Relaxed surfaces of MnTi2O6 (Pbcn)

Miller indices refer to the conventional cell with roughly a = 13.4 Å, b = 5.4 Å, c = 4.8 Å. A slab's termination, or an adsorbate's site, needn't be the most stable one. Unless it was free, the lattice is the bulk crystal's, which may come from another functional.

A (310) slab with H2O added as an adsorbate (2 H, 12 Mn, 73 O and 24 Ti atoms, net moment 36 μB), relaxed in r2SCAN+U with the first 36 atoms held:
111
Lattice="4.8952 0 0 0 21.0845 0 0 0 24.0827" pbc="T T F"
O 0.341 3.027 6.168
O 2.173 6.511 6.234
O 0.211 9.959 6.218
O 2.1 13.569 6.167
O 0.268 17.053 6.234
O 2.23 20.501 6.218
O 4.556 0.395 6.839
O 2.78 10.937 6.839
O 2.905 4.015 6.851
O 4.53 7.386 6.863
O 4.431 14.557 6.851
O 2.806 17.928 6.863
Ti 3.858 2.2 6.98
Mn 3.602 5.767 7.002
Ti 3.478 12.742 6.979
Mn 3.734 16.309 7.002
Ti 3.714 9.147 7.064
Ti 3.622 19.69 7.064
O 2.083 1.697 7.612
O 0.358 12.239 7.612
Ti 1.285 3.537 7.685
O 0.402 5.228 7.707
O 1.97 8.661 7.696
Ti 1.144 10.505 7.697
Ti 1.155 14.079 7.684
O 2.038 15.771 7.707
O 0.471 19.203 7.696
Ti 1.297 21.048 7.697
Mn 1.246 6.931 7.761
Mn 1.194 17.473 7.76
O 4.56 2.642 8.574
O 2.818 6.18 8.551
O 4.448 9.659 8.634
O 2.776 13.185 8.574
O 4.518 16.722 8.551
O 2.888 20.201 8.634
O 0.437 7.19 9.537
O 2.012 17.735 9.549
O 0.373 0.149 9.614
O 2.107 3.644 9.586
O 2.069 10.684 9.609
O 0.337 14.175 9.589
Ti 3.834 6.431 10.304
Mn 3.646 9.925 10.337
O 2.824 1.1 10.383
Ti 3.712 2.815 10.381
O 4.541 4.645 10.424
O 2.896 8.227 10.394
O 4.517 11.63 10.378
Ti 3.623 13.338 10.374
O 2.799 15.172 10.427
Ti 3.554 16.93 10.361
O 4.45 18.765 10.387
Mn 3.701 20.505 10.359
Mn 1.188 0.6 11.223
O 0.442 2.318 11.196
Ti 1.342 4.195 11.218
O 2.096 5.92 11.166
O 0.375 9.441 11.192
Mn 1.234 11.121 11.204
O 2.001 12.846 11.198
Ti 1.105 14.706 11.222
O 0.351 16.442 11.161
Ti 1.183 18.302 11.211
O 2.068 19.99 11.201
Ti 1.315 7.731 11.389
O 2.878 3.356 12.038
O 4.56 6.913 12.004
O 2.818 10.377 11.964
O 4.461 13.876 12.037
O 2.785 17.44 11.996
O 4.517 20.938 11.968
O 1.999 0.886 12.95
O 0.371 4.368 13.029
O 0.435 11.422 12.955
O 2.08 14.885 13.036
O 0.328 18.434 13.01
O 2.097 7.886 13.073
Ti 3.68 10.457 13.729
Mn 3.694 3.62 13.819
Ti 3.686 7.041 13.839
Mn 3.656 14.14 13.822
Ti 3.59 0.039 13.886
O 4.413 1.88 13.885
O 2.857 5.328 13.891
O 4.552 8.877 13.904
O 2.935 12.389 13.906
O 4.494 15.834 13.883
Ti 3.604 17.54 13.9
O 2.806 19.374 13.973
Ti 1.264 1.41 14.515
Ti 1.219 11.928 14.483
Mn 1.149 4.79 14.577
Mn 1.297 15.302 14.583
Ti 1.031 18.888 14.601
O 2.082 3.162 14.714
O 0.456 6.529 14.728
O 2.13 10.147 14.732
O 0.373 13.665 14.715
O 1.985 17.05 14.73
O 0.329 20.684 14.74
Ti 1.335 8.297 14.998
O 4.623 4.031 15.345
O 2.729 14.557 15.349
O 2.651 0.578 15.36
O 4.552 18.045 15.411
O 2.89 7.545 15.472
O 4.68 11.091 15.461
H 4.863 10.295 16.034
O 0.42 8.761 16.554
H 4.457 8.322 16.673

A (310) slab with H2O added as an adsorbate (2 H, 12 Mn, 73 O and 24 Ti atoms, net moment 36 μB), relaxed in r2SCAN+U with the first 36 atoms held:
111
Lattice="4.8952 0 0 0 21.0845 0 0 0 24.0827" pbc="T T F"
O 0.341 3.027 6.168
O 2.173 6.511 6.234
O 0.211 9.959 6.218
O 2.1 13.569 6.167
O 0.268 17.053 6.234
O 2.23 20.501 6.218
O 4.556 0.395 6.839
O 2.78 10.937 6.839
O 2.905 4.015 6.851
O 4.53 7.386 6.863
O 4.431 14.557 6.851
O 2.806 17.928 6.863
Ti 3.858 2.2 6.98
Mn 3.602 5.767 7.002
Ti 3.478 12.742 6.979
Mn 3.734 16.309 7.002
Ti 3.714 9.147 7.064
Ti 3.622 19.69 7.064
O 2.083 1.697 7.612
O 0.358 12.239 7.612
Ti 1.285 3.537 7.685
O 0.402 5.228 7.707
O 1.97 8.661 7.696
Ti 1.144 10.505 7.697
Ti 1.155 14.079 7.684
O 2.038 15.771 7.707
O 0.471 19.203 7.696
Ti 1.297 21.048 7.697
Mn 1.246 6.931 7.761
Mn 1.194 17.473 7.76
O 4.56 2.642 8.574
O 2.818 6.18 8.551
O 4.448 9.659 8.634
O 2.776 13.185 8.574
O 4.518 16.722 8.551
O 2.888 20.201 8.634
O 0.429 7.196 9.544
O 2.013 17.736 9.546
O 0.372 0.146 9.615
O 2.104 3.634 9.587
O 2.061 10.691 9.624
O 0.336 14.176 9.586
Mn 3.628 9.95 10.349
O 2.821 1.093 10.384
Ti 3.706 2.793 10.373
O 4.538 4.634 10.424
Ti 3.784 6.38 10.358
O 2.886 8.225 10.379
O 4.512 11.635 10.401
Ti 3.623 13.327 10.369
O 2.8 15.174 10.425
Ti 3.555 16.922 10.357
O 4.45 18.765 10.385
Mn 3.701 20.495 10.358
Mn 1.187 0.587 11.226
O 0.439 2.313 11.198
Ti 1.336 4.161 11.225
O 2.091 5.903 11.155
Ti 1.256 7.747 11.211
O 0.368 9.444 11.207
O 1.999 12.857 11.196
Ti 1.108 14.698 11.218
O 0.352 16.444 11.155
Ti 1.183 18.289 11.209
O 2.067 19.986 11.2
Mn 1.241 11.131 11.261
O 2.876 3.343 12.035
O 4.554 6.904 11.991
O 2.822 10.383 11.97
O 4.464 13.879 12.035
O 2.785 17.442 11.994
O 4.517 20.933 11.969
O 1.998 0.879 12.952
O 0.372 4.358 13.031
O 2.116 7.895 13.002
O 0.475 11.404 13.001
O 2.085 14.9 13.027
O 0.328 18.438 13.008
Mn 3.693 3.609 13.821
Ti 3.765 10.61 13.779
O 2.916 12.42 13.823
Mn 3.66 14.125 13.796
Ti 3.591 0.031 13.887
O 4.416 1.874 13.887
O 2.852 5.311 13.875
Ti 3.734 7.011 13.904
O 4.506 15.842 13.861
Ti 3.605 17.534 13.895
O 4.531 8.856 13.969
O 2.807 19.375 13.969
Ti 1.263 1.396 14.519
Mn 1.156 4.776 14.578
Ti 1.408 8.348 14.591
Mn 1.287 15.308 14.563
Ti 1.033 18.881 14.599
O 2.082 3.153 14.719
O 0.458 6.526 14.728
O 2.123 10.129 14.725
Ti 1.207 11.886 14.717
O 0.373 13.687 14.722
O 1.984 17.059 14.726
O 0.331 20.682 14.746
O 4.621 4.029 15.346
O 2.655 0.574 15.363
O 2.785 7.514 15.41
O 4.605 11.141 15.396
O 2.747 14.587 15.353
O 4.551 18.042 15.409
H 2.545 13.247 16.31
H 3.117 11.804 16.426
O 2.279 12.305 16.504

A (310) slab with H2O added as an adsorbate (2 H, 12 Mn, 73 O and 24 Ti atoms, net moment 36 μB), relaxed in r2SCAN+U with the first 36 atoms held:
111
Lattice="4.8952 0 0 0 21.0845 0 0 0 24.0827" pbc="T T F"
O 0.341 3.027 6.168
O 2.173 6.511 6.234
O 0.211 9.959 6.218
O 2.1 13.569 6.167
O 0.268 17.053 6.234
O 2.23 20.501 6.218
O 4.556 0.395 6.839
O 2.78 10.937 6.839
O 2.905 4.015 6.851
O 4.53 7.386 6.863
O 4.431 14.557 6.851
O 2.806 17.928 6.863
Ti 3.858 2.2 6.98
Mn 3.602 5.767 7.002
Ti 3.478 12.742 6.979
Mn 3.734 16.309 7.002
Ti 3.714 9.147 7.064
Ti 3.622 19.69 7.064
O 2.083 1.697 7.612
O 0.358 12.239 7.612
Ti 1.285 3.537 7.685
O 0.402 5.228 7.707
O 1.97 8.661 7.696
Ti 1.144 10.505 7.697
Ti 1.155 14.079 7.684
O 2.038 15.771 7.707
O 0.471 19.203 7.696
Ti 1.297 21.048 7.697
Mn 1.246 6.931 7.761
Mn 1.194 17.473 7.76
O 4.56 2.642 8.574
O 2.818 6.18 8.551
O 4.448 9.659 8.634
O 2.776 13.185 8.574
O 4.518 16.722 8.551
O 2.888 20.201 8.634
O 0.422 7.195 9.539
O 2.014 17.738 9.544
O 0.37 0.152 9.611
O 2.097 3.637 9.6
O 2.07 10.691 9.613
O 0.337 14.178 9.586
Ti 3.771 6.354 10.344
O 2.82 1.096 10.379
Ti 3.681 2.805 10.356
O 4.538 4.641 10.428
O 2.885 8.226 10.381
Mn 3.636 9.955 10.358
O 4.516 11.637 10.382
Ti 3.63 13.337 10.373
O 2.798 15.178 10.426
Ti 3.553 16.925 10.358
O 4.451 18.769 10.384
Mn 3.702 20.499 10.358
Mn 1.185 0.594 11.223
O 0.434 2.32 11.202
O 2.087 5.902 11.153
Ti 1.262 7.744 11.183
O 0.373 9.442 11.199
Mn 1.254 11.129 11.224
O 2.003 12.854 11.198
Ti 1.104 14.705 11.223
O 0.351 16.446 11.156
Ti 1.185 18.295 11.209
O 2.067 19.989 11.197
Ti 1.315 4.144 11.293
O 2.884 3.342 12.039
O 4.544 6.901 11.995
O 2.82 10.393 11.969
O 4.46 13.885 12.038
O 2.786 17.445 11.996
O 4.518 20.937 11.968
O 2.008 0.878 12.943
O 0.439 11.421 12.949
O 2.109 7.902 12.998
O 2.071 14.901 13.031
O 0.331 18.439 13.006
O 0.399 4.364 13.075
Mn 3.719 3.617 13.814
O 2.855 5.315 13.84
Ti 3.751 6.987 13.824
Mn 3.643 14.151 13.821
Ti 3.597 0.033 13.887
O 4.429 1.884 13.895
Ti 3.741 10.578 13.886
O 2.916 12.419 13.889
O 4.487 15.851 13.875
Ti 3.605 17.546 13.896
O 4.519 8.837 13.973
O 2.809 19.382 13.966
Ti 1.277 1.396 14.511
Ti 1.171 11.937 14.517
Ti 1.406 8.341 14.585
Mn 1.287 15.316 14.579
Ti 1.034 18.883 14.6
O 2.095 3.135 14.708
Mn 1.189 4.781 14.7
O 0.435 6.541 14.73
O 2.105 10.141 14.743
O 0.358 13.695 14.72
O 1.986 17.065 14.73
O 0.338 20.684 14.741
O 2.716 14.569 15.349
O 2.665 0.57 15.363
O 4.578 4.035 15.392
O 2.768 7.49 15.428
O 4.676 11.12 15.365
O 4.551 18.055 15.413
H 2.407 6.147 16.248
H 2.962 4.694 16.38
O 2.121 5.198 16.423

A (310) slab with NH3 added as an adsorbate (3 H, 12 Mn, 1 N, 72 O and 24 Ti atoms, net moment 36 μB), relaxed in r2SCAN+U with the first 36 atoms held:
112
Lattice="4.8952 0 0 0 21.0845 0 0 0 24.0827" pbc="T T F"
O 0.341 3.027 6.168
O 2.173 6.511 6.234
O 0.211 9.959 6.218
O 2.1 13.569 6.167
O 0.268 17.053 6.234
O 2.23 20.501 6.218
O 4.556 0.395 6.839
O 2.78 10.937 6.839
O 2.905 4.015 6.851
O 4.53 7.386 6.863
O 4.431 14.557 6.851
O 2.806 17.928 6.863
Ti 3.858 2.2 6.98
Mn 3.602 5.767 7.002
Ti 3.478 12.742 6.979
Mn 3.734 16.309 7.002
Ti 3.714 9.147 7.064
Ti 3.622 19.69 7.064
O 2.083 1.697 7.612
O 0.358 12.239 7.612
Ti 1.285 3.537 7.685
O 0.402 5.228 7.707
O 1.97 8.661 7.696
Ti 1.144 10.505 7.697
Ti 1.155 14.079 7.684
O 2.038 15.771 7.707
O 0.471 19.203 7.696
Ti 1.297 21.048 7.697
Mn 1.246 6.931 7.761
Mn 1.194 17.473 7.76
O 4.56 2.642 8.574
O 2.818 6.18 8.551
O 4.448 9.659 8.634
O 2.776 13.185 8.574
O 4.518 16.722 8.551
O 2.888 20.201 8.634
O 0.422 7.194 9.542
O 2.014 17.738 9.543
O 0.37 0.152 9.608
O 2.097 3.635 9.602
O 2.07 10.691 9.612
O 0.338 14.178 9.586
O 2.821 1.099 10.377
Ti 3.677 2.814 10.353
O 4.536 4.641 10.424
Ti 3.77 6.356 10.352
O 2.883 8.227 10.382
Mn 3.636 9.953 10.357
O 4.515 11.638 10.381
Ti 3.629 13.336 10.371
O 2.8 15.179 10.425
Ti 3.553 16.925 10.358
O 4.451 18.771 10.383
Mn 3.701 20.502 10.356
Mn 1.185 0.598 11.217
O 0.434 2.32 11.2
O 2.086 5.901 11.159
Ti 1.259 7.742 11.185
O 0.374 9.444 11.197
Mn 1.253 11.13 11.221
O 2.003 12.856 11.197
Ti 1.104 14.707 11.222
O 0.353 16.447 11.155
Ti 1.183 18.299 11.204
O 2.066 19.99 11.193
Ti 1.309 4.147 11.305
O 2.885 3.353 12.046
O 4.544 6.903 11.998
O 2.82 10.395 11.968
O 4.461 13.889 12.037
O 2.787 17.448 11.994
O 4.519 20.938 11.966
O 2.014 0.876 12.935
O 0.438 11.429 12.944
O 2.114 7.896 12.995
O 2.072 14.905 13.029
O 0.331 18.441 13.004
O 0.397 4.367 13.068
Mn 3.725 3.62 13.818
Ti 3.75 6.998 13.849
Mn 3.645 14.156 13.819
Ti 3.6 0.032 13.882
O 4.428 1.884 13.887
O 2.864 5.32 13.887
Ti 3.742 10.583 13.88
O 2.919 12.428 13.886
O 4.489 15.857 13.873
Ti 3.605 17.547 13.892
O 4.527 8.85 13.96
O 2.811 19.384 13.964
Ti 1.277 1.396 14.494
Ti 1.173 11.944 14.51
Ti 1.411 8.35 14.575
Mn 1.289 15.321 14.578
Ti 1.035 18.885 14.595
O 2.098 3.128 14.699
Mn 1.195 4.78 14.711
O 0.442 6.548 14.747
O 2.107 10.154 14.737
O 0.359 13.702 14.721
O 1.989 17.07 14.73
O 0.338 20.686 14.739
O 2.718 14.577 15.348
O 2.663 0.573 15.358
O 4.598 4.014 15.402
O 2.786 7.54 15.42
O 4.68 11.128 15.362
O 4.554 18.059 15.411
H 2.923 4.577 16.524
N 2.057 5.12 16.519
H 2.302 6.116 16.518
H 1.459 4.868 17.295

A (310) slab (12 Mn, 72 O and 24 Ti atoms, net moment 36 μB), relaxed in r2SCAN+U with the first 36 atoms held:
108
Lattice="4.8952 0 0 0 21.0845 0 0 0 24.0827" pbc="T T F"
O 0.341 3.027 6.168
O 2.173 6.511 6.234
O 0.211 9.959 6.218
O 2.1 13.569 6.167
O 0.268 17.053 6.234
O 2.23 20.501 6.218
O 4.556 0.395 6.839
O 2.78 10.937 6.839
O 2.905 4.015 6.851
O 4.53 7.386 6.863
O 4.431 14.557 6.851
O 2.806 17.928 6.863
Ti 3.858 2.2 6.98
Mn 3.602 5.767 7.002
Ti 3.478 12.742 6.979
Mn 3.734 16.309 7.002
Ti 3.714 9.147 7.064
Ti 3.622 19.69 7.064
O 2.083 1.697 7.612
O 0.358 12.239 7.612
Ti 1.285 3.537 7.685
O 0.402 5.228 7.707
O 1.97 8.661 7.696
Ti 1.144 10.505 7.697
Ti 1.155 14.079 7.684
O 2.038 15.771 7.707
O 0.471 19.203 7.696
Ti 1.297 21.048 7.697
Mn 1.246 6.931 7.761
Mn 1.194 17.473 7.76
O 4.56 2.642 8.574
O 2.818 6.18 8.551
O 4.448 9.659 8.634
O 2.776 13.185 8.574
O 4.518 16.722 8.551
O 2.888 20.201 8.634
O 0.428 7.195 9.545
O 2.013 17.738 9.545
O 0.371 0.148 9.613
O 2.103 3.637 9.587
O 2.069 10.691 9.614
O 0.337 14.179 9.587
O 2.821 1.096 10.383
Ti 3.706 2.792 10.372
O 4.537 4.637 10.425
Ti 3.785 6.381 10.357
O 2.885 8.228 10.385
Mn 3.635 9.954 10.358
O 4.515 11.638 10.383
Ti 3.63 13.335 10.371
O 2.799 15.179 10.425
Ti 3.551 16.923 10.357
O 4.451 18.77 10.385
Mn 3.701 20.496 10.357
Mn 1.187 0.588 11.225
O 0.437 2.314 11.198
Ti 1.337 4.162 11.224
O 2.089 5.905 11.157
Ti 1.259 7.749 11.212
O 0.374 9.445 11.2
Mn 1.254 11.13 11.225
O 2.004 12.856 11.198
Ti 1.104 14.704 11.225
O 0.351 16.447 11.157
Ti 1.182 18.291 11.211
O 2.067 19.988 11.2
O 2.875 3.345 12.037
O 4.551 6.905 11.996
O 2.819 10.393 11.97
O 4.461 13.888 12.037
O 2.785 17.447 11.996
O 4.517 20.935 11.97
O 2 0.882 12.949
O 0.441 11.425 12.949
O 0.371 4.36 13.031
O 2.112 7.9 13.008
O 2.071 14.904 13.031
O 0.33 18.442 13.009
Mn 3.693 3.609 13.821
Mn 3.643 14.152 13.821
Ti 3.592 0.035 13.884
O 4.417 1.881 13.887
O 2.85 5.313 13.875
Ti 3.734 7.001 13.897
Ti 3.745 10.577 13.886
O 2.92 12.424 13.888
O 4.487 15.856 13.875
Ti 3.603 17.545 13.895
O 4.53 8.846 13.971
O 2.807 19.387 13.97
Ti 1.266 1.395 14.518
Ti 1.176 11.938 14.518
Mn 1.154 4.775 14.58
Ti 1.41 8.342 14.602
Mn 1.287 15.318 14.58
Ti 1.032 18.884 14.603
O 2.083 3.156 14.719
O 0.456 6.527 14.732
O 2.11 10.147 14.744
O 0.359 13.699 14.72
O 1.985 17.069 14.731
O 0.332 20.688 14.743
O 4.62 4.031 15.348
O 2.716 14.574 15.348
O 2.658 0.582 15.363
O 2.787 7.515 15.413
O 4.679 11.126 15.364
O 4.549 18.057 15.413
